Relaxed structures: Cmcm HfSi2(010) on Pbam PbZrO3(001)

10 cells of HfSi2(010) on 2 of PbZrO3(001), with [10-3] along [100]; the film is strained by +2.4% and +2.1% in the plane and −1.5% along its normal. The learned potential PET-MAD placed the film on the substrate, for up to three pairs of terminations. DFT then relaxed up to 6 Å on each side of the interface, with the rest of the substrate held and the rest of the film rigid, and the same atoms of each slab alone.

The interface (40 Hf, 144 O, 48 Pb, 80 Si and 48 Zr atoms), relaxed in r2SCAN+rVV10:
360
Lattice="11.761 0 0 0 11.8044 0 0 0 51.2" pbc="T T F"
Pb 0.816 1.592 6.87
Pb 6.697 1.592 6.87
Pb 3.758 4.315 6.87
Pb 9.639 4.315 6.87
Pb 1.85 7.668 7.213
Pb 7.73 7.668 7.213
O 4.185 7.847 7.174
O 10.066 7.847 7.174
O 1.24 9.854 7.174
O 7.12 9.854 7.174
Pb 4.792 10.034 7.207
Pb 10.672 10.034 7.207
O 4.606 2.264 7.337
O 10.486 2.264 7.337
O 1.671 3.641 7.336
O 7.551 3.641 7.336
O 0.28 0.316 8.763
O 6.161 0.316 8.763
O 3.228 5.578 8.769
O 9.108 5.578 8.769
O 0.258 6.092 9.005
O 6.138 6.092 9.005
O 3.192 11.617 9.001
O 9.073 11.617 9.001
Zr 4.489 7.271 9.14
Zr 10.369 7.271 9.14
Zr 1.544 10.436 9.139
Zr 7.425 10.436 9.139
Zr 4.364 1.495 9.274
Zr 10.244 1.495 9.274
Zr 1.427 4.406 9.273
Zr 7.307 4.406 9.273
O 2.529 8.52 9.279
O 8.41 8.52 9.279
O 5.467 9.186 9.278
O 11.347 9.186 9.278
O 2.973 2.888 9.78
O 8.853 2.888 9.78
O 0.034 3.013 9.778
O 5.915 3.013 9.778
O 4.12 7.146 11.203
O 10.001 7.146 11.203
O 1.182 10.557 11.202
O 7.062 10.557 11.202
O 4.71 1.018 11.283
O 10.591 1.018 11.283
Pb 1.242 1.542 11.261
Pb 7.123 1.542 11.261
Pb 4.179 4.365 11.261
Pb 10.06 4.365 11.261
O 1.774 4.884 11.284
O 7.654 4.884 11.284
Pb 1.685 7.46 11.271
Pb 7.566 7.46 11.271
Pb 4.629 10.252 11.274
Pb 10.509 10.252 11.274
O 0.182 2.816 13.045
O 6.062 2.816 13.045
O 3.122 3.086 13.045
O 9.002 3.086 13.045
O 2.759 8.718 13.045
O 8.639 8.718 13.045
O 5.699 8.989 13.045
O 11.579 8.989 13.045
Zr 4.36 1.469 13.31
Zr 10.241 1.469 13.31
Zr 1.42 4.433 13.31
Zr 7.301 4.433 13.31
Zr 4.46 7.371 13.31
Zr 10.341 7.371 13.31
Zr 1.52 10.335 13.31
Zr 7.401 10.335 13.31
O 2.94 0 13.491
O 8.821 0 13.491
O 0 5.902 13.491
O 5.88 5.902 13.491
O 0 0 13.698
O 5.88 0 13.698
O 2.94 5.902 13.698
O 8.821 5.902 13.698
Pb 1.189 1.45 15.355
Pb 7.069 1.45 15.355
O 4.562 1.858 15.355
O 10.443 1.858 15.355
O 1.622 4.045 15.355
O 7.502 4.045 15.355
Pb 4.129 4.452 15.355
Pb 10.009 4.452 15.355
Pb 1.752 7.352 15.355
Pb 7.632 7.352 15.355
O 4.259 7.76 15.355
O 10.139 7.76 15.355
O 1.319 9.947 15.355
O 7.199 9.947 15.355
Pb 4.692 10.354 15.355
Pb 10.572 10.354 15.355
O 0 0 17.013
O 5.88 0 17.013
O 2.94 5.902 17.013
O 8.821 5.902 17.013
O 2.94 0 17.22
O 8.821 0 17.22
O 0 5.902 17.22
O 5.88 5.902 17.22
Zr 4.36 1.469 17.401
Zr 10.241 1.469 17.401
Zr 1.42 4.433 17.401
Zr 7.301 4.433 17.401
Zr 4.46 7.371 17.401
Zr 10.341 7.371 17.401
Zr 1.52 10.335 17.401
Zr 7.401 10.335 17.401
O 0.182 2.816 17.666
O 6.062 2.816 17.666
O 3.122 3.086 17.666
O 9.002 3.086 17.666
O 2.759 8.718 17.666
O 8.639 8.718 17.666
O 5.699 8.989 17.666
O 11.579 8.989 17.666
O 4.705 1.11 19.452
O 10.585 1.11 19.452
Pb 1.231 1.52 19.452
Pb 7.112 1.52 19.452
Pb 4.172 4.382 19.452
Pb 10.052 4.382 19.452
O 1.764 4.792 19.452
O 7.645 4.792 19.452
O 4.116 7.013 19.452
O 9.997 7.013 19.452
Pb 1.709 7.422 19.452
Pb 7.589 7.422 19.452
Pb 4.649 10.284 19.452
Pb 10.53 10.284 19.452
O 1.176 10.694 19.452
O 7.056 10.694 19.452
O 0.182 2.816 21.238
O 6.062 2.816 21.238
O 3.122 3.086 21.238
O 9.002 3.086 21.238
O 2.759 8.718 21.238
O 8.639 8.718 21.238
O 5.699 8.989 21.238
O 11.579 8.989 21.238
Zr 4.36 1.469 21.503
Zr 10.241 1.469 21.503
Zr 1.42 4.433 21.503
Zr 7.301 4.433 21.503
Zr 4.46 7.371 21.503
Zr 10.341 7.371 21.503
Zr 1.52 10.335 21.503
Zr 7.401 10.335 21.503
O 2.94 0 21.684
O 8.821 0 21.684
O 0 5.902 21.684
O 5.88 5.902 21.684
O 0 0 21.891
O 5.88 0 21.891
O 2.94 5.902 21.891
O 8.821 5.902 21.891
Pb 1.189 1.45 23.548
Pb 7.069 1.45 23.548
O 4.562 1.858 23.548
O 10.443 1.858 23.548
O 1.622 4.045 23.548
O 7.502 4.045 23.548
Pb 4.129 4.452 23.548
Pb 10.009 4.452 23.548
Pb 1.752 7.352 23.548
Pb 7.632 7.352 23.548
O 4.259 7.76 23.548
O 10.139 7.76 23.548
O 1.319 9.947 23.548
O 7.199 9.947 23.548
Pb 4.692 10.354 23.548
Pb 10.572 10.354 23.548
O 0 0 25.206
O 5.88 0 25.206
O 2.94 5.902 25.206
O 8.821 5.902 25.206
O 2.906 0.025 25.428
O 5.839 5.88 25.448
O 0.049 5.937 25.515
Zr 4.359 1.476 25.587
Zr 10.245 1.491 25.573
Zr 1.43 4.394 25.618
Zr 7.298 4.438 25.597
Zr 4.454 7.408 25.572
Zr 10.333 7.391 25.574
Zr 1.528 10.305 25.584
Zr 7.381 10.292 25.625
O 8.818 11.796 25.551
O 0.158 2.832 25.806
O 3.115 3.086 25.848
O 2.736 8.691 25.81
O 8.674 8.752 25.773
O 5.714 8.98 25.794
O 11.571 9.014 25.843
O 6.044 2.83 25.878
O 8.952 3.05 25.876
O 4.628 1.01 27.623
O 10.645 1.157 27.624
Pb 1.316 1.426 27.65
Pb 7.172 1.426 27.583
Pb 4.186 4.52 27.605
O 7.664 4.958 27.6
O 4.097 7.05 27.627
Pb 1.595 7.21 27.583
O 10.018 7.164 27.631
Pb 10.424 10.389 27.558
O 1.19 10.716 27.64
Pb 10.121 4.349 27.684
Pb 7.569 7.431 27.741
O 1.717 4.71 27.77
Pb 4.715 10.33 27.754
O 7.104 10.478 27.793
O 8.689 2.78 29.032
O 5.776 3.13 29.083
Zr 4.48 1.533 29.628
Zr 10.236 1.496 29.644
Zr 7.354 4.297 29.552
O 6.332 6.27 29.648
Zr 10.352 7.329 29.649
O 2.542 8.462 29.596
O 11.4 9.252 29.592
O 0.44 0.453 29.74
O 9.297 5.459 29.722
Zr 4.43 7.342 29.655
Zr 1.522 10.339 29.669
O 3.394 11.403 29.682
O 2.725 2.579 29.887
O 11.453 3.237 29.916
O 8.539 8.434 29.887
O 5.512 9.138 29.908
O 9.243 11.503 29.949
O 6.244 0.392 30.045
Zr 1.508 4.433 30.01
O 3.424 5.535 30.018
O 0.374 6.298 29.963
Zr 7.402 10.351 30.015
Si 6.376 6.547 31.415
Si 2.54 8.172 31.443
Si 11.136 9.268 31.42
Si 0.452 0.691 31.483
Si 9.538 5.438 31.469
Si 3.652 11.373 31.462
Si 5.131 3.259 31.949
Si 8.54 2.155 31.954
Hf 6.189 0.784 32.233
Hf 11.006 3.195 32.247
Hf 3.818 5.632 32.239
Hf 0.302 6.717 32.24
Hf 8.614 7.997 32.228
Hf 5.087 9.094 32.227
Hf 2.703 2.1 32.268
Hf 9.694 11.51 32.264
Si 1.518 4.421 32.585
Hf 7.371 4.382 32.6
Hf 1.491 10.324 32.611
Si 7.395 10.279 32.584
Si 7.959 0.299 34.445
Si 4.45 1.455 34.398
Si 10.333 1.459 34.393
Si 0.938 2.614 34.445
Si 3.291 3.846 34.444
Si 11.471 4.978 34.428
Si 2.079 6.222 34.438
Si 8.01 6.229 34.441
Si 4.447 7.367 34.375
Si 10.33 7.355 34.388
Si 0.877 8.48 34.448
Si 6.816 8.505 34.427
Si 3.334 9.685 34.45
Si 9.179 9.724 34.434
Si 5.594 10.871 34.429
Si 2.136 0.333 34.458
Si 6.76 2.584 34.477
Si 9.216 3.781 34.464
Si 5.571 5.05 34.469
Si 11.444 10.943 34.466
Hf 0.332 0.871 36.541
Hf 8.565 2.051 36.541
Hf 5.037 3.232 36.541
Hf 1.508 4.412 36.541
Hf 9.741 5.593 36.541
Hf 6.213 6.773 36.541
Hf 2.684 7.954 36.541
Hf 10.917 9.134 36.541
Hf 7.389 10.314 36.541
Hf 3.861 11.495 36.541
Si 6.213 0.871 37.272
Si 2.685 2.051 37.272
Si 10.918 3.232 37.272
Si 7.389 4.412 37.272
Si 3.861 5.593 37.272
Si 0.333 6.773 37.272
Si 8.565 7.954 37.272
Si 5.037 9.134 37.272
Si 1.509 10.315 37.272
Si 9.742 11.495 37.272
Si 7.978 0.282 38.811
Si 4.45 1.462 38.811
Si 0.922 2.643 38.811
Si 9.154 3.823 38.811
Si 5.626 5.004 38.811
Si 2.098 6.184 38.811
Si 10.331 7.364 38.811
Si 6.802 8.545 38.811
Si 3.274 9.725 38.811
Si 11.507 10.906 38.811
Hf 2.098 0.282 39.541
Hf 10.33 1.462 39.541
Hf 6.802 2.643 39.541
Hf 3.274 3.823 39.541
Hf 11.506 5.004 39.541
Hf 7.978 6.184 39.541
Hf 4.45 7.364 39.541
Hf 0.921 8.545 39.541
Hf 9.154 9.725 39.541
Hf 5.626 10.906 39.541
Si 0.334 0.875 41.64
Si 6.212 0.876 41.639
Si 2.683 2.056 41.639
Si 8.567 2.055 41.64
Si 5.039 3.236 41.64
Si 10.916 3.237 41.639
Si 1.51 4.416 41.64
Si 7.388 4.417 41.639
Si 3.86 5.598 41.639
Si 9.743 5.596 41.64
Si 0.331 6.778 41.639
Si 6.215 6.777 41.64
Si 2.686 7.957 41.64
Si 8.564 7.958 41.639
Si 5.036 9.139 41.639
Si 10.919 9.138 41.64
Si 1.507 10.319 41.639
Si 7.391 10.318 41.64
Si 3.862 11.498 41.64
Si 9.74 11.5 41.639
Hf 7.975 0.281 43.691
Hf 4.447 1.461 43.691
Hf 0.918 2.641 43.691
Hf 9.151 3.822 43.691
Hf 5.623 5.002 43.691
Hf 2.094 6.183 43.691
Hf 10.327 7.363 43.691
Hf 6.799 8.544 43.691
Hf 3.271 9.724 43.691
Hf 11.503 10.905 43.691
Si 2.095 0.281 44.341
Si 10.328 1.462 44.341
Si 6.8 2.642 44.341
Si 3.272 3.822 44.341
Si 11.504 5.003 44.341
Si 7.976 6.183 44.341
Si 4.448 7.364 44.341
Si 0.919 8.544 44.341
Si 9.152 9.725 44.341
Si 5.624 10.905 44.341

The strained slab of Cmcm HfSi2(010) alone (40 Hf and 80 Si atoms), relaxed in r2SCAN+rVV10:
120
Lattice="11.761 0 0 0 11.8044 0 0 0 25.92" pbc="T T F"
Si 0.338 0.872 6.806
Si 8.57 2.052 6.806
Si 5.042 3.233 6.806
Si 1.514 4.413 6.806
Si 9.746 5.593 6.806
Si 6.218 6.774 6.806
Si 2.69 7.954 6.806
Si 10.922 9.135 6.806
Si 7.394 10.315 6.805
Si 3.866 11.496 6.806
Hf 6.218 0.872 7.311
Hf 2.69 2.052 7.311
Hf 10.922 3.233 7.311
Hf 7.394 4.413 7.311
Hf 3.866 5.593 7.311
Hf 0.338 6.774 7.311
Hf 8.57 7.955 7.311
Hf 5.042 9.135 7.311
Hf 1.514 10.315 7.311
Hf 9.746 11.496 7.311
Si 2.102 0.282 9.374
Si 7.982 0.281 9.378
Si 4.454 1.462 9.378
Si 10.335 1.462 9.374
Si 0.926 2.642 9.378
Si 6.806 2.643 9.374
Si 3.278 3.823 9.374
Si 9.158 3.823 9.378
Si 5.63 5.003 9.378
Si 11.511 5.003 9.373
Si 2.102 6.184 9.378
Si 7.982 6.184 9.374
Si 4.454 7.364 9.374
Si 10.334 7.364 9.378
Si 0.926 8.545 9.374
Si 6.806 8.544 9.378
Si 3.278 9.725 9.378
Si 9.159 9.725 9.374
Si 5.63 10.906 9.374
Si 11.511 10.905 9.378
Hf 0.338 0.872 11.462
Hf 8.57 2.052 11.462
Hf 5.042 3.233 11.462
Hf 1.514 4.413 11.462
Hf 9.746 5.593 11.462
Hf 6.218 6.774 11.462
Hf 2.69 7.954 11.462
Hf 10.922 9.135 11.462
Hf 7.394 10.315 11.462
Hf 3.866 11.495 11.462
Si 6.218 0.872 12.192
Si 2.69 2.052 12.192
Si 10.923 3.233 12.192
Si 7.394 4.413 12.192
Si 3.866 5.593 12.192
Si 0.338 6.774 12.192
Si 8.571 7.954 12.192
Si 5.042 9.135 12.192
Si 1.514 10.315 12.192
Si 9.747 11.496 12.192
Si 7.984 0.283 13.732
Si 4.455 1.463 13.732
Si 0.927 2.643 13.732
Si 9.16 3.824 13.732
Si 5.631 5.004 13.732
Si 2.103 6.185 13.732
Si 10.336 7.365 13.732
Si 6.807 8.546 13.732
Si 3.279 9.726 13.732
Si 11.512 10.906 13.732
Hf 2.103 0.283 14.461
Hf 10.335 1.463 14.461
Hf 6.807 2.643 14.461
Hf 3.279 3.824 14.461
Hf 11.511 5.004 14.461
Hf 7.983 6.185 14.461
Hf 4.455 7.365 14.461
Hf 0.927 8.546 14.461
Hf 9.159 9.726 14.461
Hf 5.631 10.906 14.461
Si 0.339 0.875 16.56
Si 6.217 0.876 16.56
Si 2.689 2.057 16.56
Si 8.572 2.056 16.56
Si 5.044 3.236 16.56
Si 10.921 3.237 16.56
Si 1.516 4.417 16.56
Si 7.393 4.418 16.56
Si 3.865 5.598 16.56
Si 9.748 5.597 16.56
Si 0.337 6.779 16.56
Si 6.22 6.778 16.56
Si 2.692 7.958 16.56
Si 8.569 7.959 16.56
Si 5.041 9.139 16.56
Si 10.924 9.138 16.56
Si 1.513 10.32 16.56
Si 7.396 10.319 16.56
Si 3.868 11.499 16.56
Si 9.745 11.5 16.56
Hf 7.98 0.281 18.612
Hf 4.452 1.462 18.612
Hf 0.923 2.642 18.612
Hf 9.156 3.823 18.612
Hf 5.628 5.003 18.612
Hf 2.1 6.184 18.612
Hf 10.332 7.364 18.612
Hf 6.804 8.544 18.612
Hf 3.276 9.725 18.612
Hf 11.508 10.905 18.612
Si 2.101 0.282 19.261
Si 10.333 1.462 19.261
Si 6.805 2.643 19.261
Si 3.277 3.823 19.261
Si 11.509 5.003 19.261
Si 7.981 6.184 19.261
Si 4.453 7.364 19.261
Si 0.925 8.545 19.261
Si 9.157 9.725 19.261
Si 5.629 10.906 19.261
